Relaxed point defects in Ba4Mg4SbAs3F4 (P4mm)

Each is one defect in a periodic cell, named by the atoms that it adds and removes. Nearby atoms may have rearranged, and its site needn't be the most stable one. Unless it was free, the lattice is the bulk crystal's, which may come from another functional.

One F vacancy (As12Ba16F15Mg16Sb4, charge +1), relaxed in r2SCAN:
63
Lattice="-12.6001 0 0 0 -12.6001 0 -6.3 -6.3 9.6742" pbc="T T T"
F -8.01 -11.018 0.009
F -4.722 -11.013 0.021
F -1.503 -11.017 0.031
F -11.02 -8.006 0.009
F -7.877 -7.876 0.036
F -4.717 -7.888 0.017
F -1.598 -7.878 0.003
F -11.013 -4.72 0.021
F -7.887 -4.715 0.017
F -4.714 -4.712 0.02
F -1.581 -4.717 0.028
F -7.878 -1.597 0.003
F -4.718 -1.581 0.028
F -1.597 -1.596 0.041
F -11.016 -1.498 0.032
Ba -6.317 -12.597 1.459
Ba -3.146 -9.45 1.477
Ba -12.596 -6.317 1.458
Ba -6.285 -6.284 1.475
Ba -3.167 -3.166 1.499
Ba -9.449 -3.145 1.478
Ba -12.696 -12.696 1.589
Ba -9.359 -9.358 1.596
As -9.469 -12.573 3.219
As -12.568 -9.475 3.217
As -3.15 -12.606 3.269
As -6.299 -9.424 3.266
As -9.418 -6.298 3.267
As -3.142 -6.297 3.262
As -12.604 -3.15 3.268
As -6.298 -3.144 3.263
Mg -7.912 -14.181 4.738
Mg -14.178 -7.913 4.734
Mg -14.22 -14.222 4.815
Mg -10.998 -14.194 4.777
Mg -4.7 -14.203 4.782
Mg -14.195 -10.997 4.776
Mg -10.993 -10.997 4.776
Mg -7.909 -10.98 4.772
Mg -4.688 -10.982 4.772
Mg -10.98 -7.907 4.77
Mg -7.884 -7.887 4.827
Mg -4.685 -7.888 4.779
Mg -14.204 -4.698 4.78
Mg -10.978 -4.689 4.771
Mg -7.89 -4.682 4.78
Mg -4.691 -4.692 4.777
As -15.769 -15.77 6.35
As -9.437 -15.726 6.306
As -15.727 -9.435 6.302
As -9.448 -9.448 6.313
Sb -12.608 -12.605 6.497
Sb -6.311 -12.576 6.483
Sb -12.578 -6.305 6.48
Sb -6.276 -6.271 6.548
Ba -6.406 -15.673 8.115
Ba -15.67 -6.409 8.112
Ba -12.617 -15.752 8.239
Ba -15.751 -12.615 8.238
Ba -9.463 -12.58 8.225
Ba -12.581 -9.462 8.224
Ba -6.303 -9.444 8.25
Ba -9.445 -6.302 8.248

One F vacancy (As12Ba16F15Mg16Sb4, atomic moments summing to 0.3 μB), relaxed in r2SCAN:
63
Lattice="-12.6001 0 0 0 -12.6001 0 -6.3 -6.3 9.6742" pbc="T T T"
F -7.881 -11.009 0.024
F -4.714 -11.008 0.021
F -1.587 -11.006 0.024
F -11.015 -7.885 0.024
F -7.876 -7.873 0.012
F -4.712 -7.879 0.02
F -1.595 -7.869 0.033
F -11.011 -4.713 0.021
F -7.883 -4.711 0.022
F -4.712 -4.708 0.021
F -1.583 -4.71 0.024
F -11.011 -1.589 0.024
F -7.873 -1.591 0.037
F -4.712 -1.581 0.026
F -1.594 -1.592 0.013
Ba -12.631 -12.623 1.486
Ba -6.294 -12.592 1.476
Ba -9.424 -9.416 1.503
Ba -3.151 -9.444 1.494
Ba -12.595 -6.294 1.477
Ba -6.295 -6.295 1.475
Ba -9.448 -3.151 1.494
Ba -3.149 -3.148 1.498
As -9.448 -12.591 3.247
As -12.592 -9.449 3.246
As -3.145 -12.597 3.262
As -6.285 -9.438 3.264
As -9.439 -6.293 3.264
As -3.146 -6.291 3.267
As -12.598 -3.152 3.264
As -6.292 -3.147 3.266
Mg -14.201 -14.203 4.78
Mg -10.99 -14.198 4.772
Mg -7.902 -14.196 4.772
Mg -4.688 -14.2 4.782
Mg -14.198 -10.989 4.772
Mg -10.987 -10.988 4.768
Mg -7.902 -10.985 4.771
Mg -4.685 -10.984 4.778
Mg -14.196 -7.902 4.771
Mg -10.987 -7.902 4.772
Mg -7.893 -7.896 4.782
Mg -4.686 -7.894 4.786
Mg -14.203 -4.688 4.785
Mg -10.987 -4.688 4.779
Mg -7.896 -4.688 4.785
Mg -4.686 -4.687 4.788
As -15.745 -15.742 6.33
As -9.445 -15.739 6.314
As -15.734 -9.443 6.316
As -9.443 -9.443 6.313
Sb -12.593 -12.592 6.487
Sb -6.296 -12.588 6.487
Sb -12.593 -6.299 6.489
Sb -6.286 -6.288 6.514
Ba -12.597 -15.747 8.229
Ba -6.332 -15.71 8.211
Ba -15.749 -12.595 8.228
Ba -9.449 -12.591 8.227
Ba -12.597 -9.445 8.23
Ba -6.296 -9.447 8.232
Ba -15.721 -6.321 8.227
Ba -9.45 -6.294 8.231
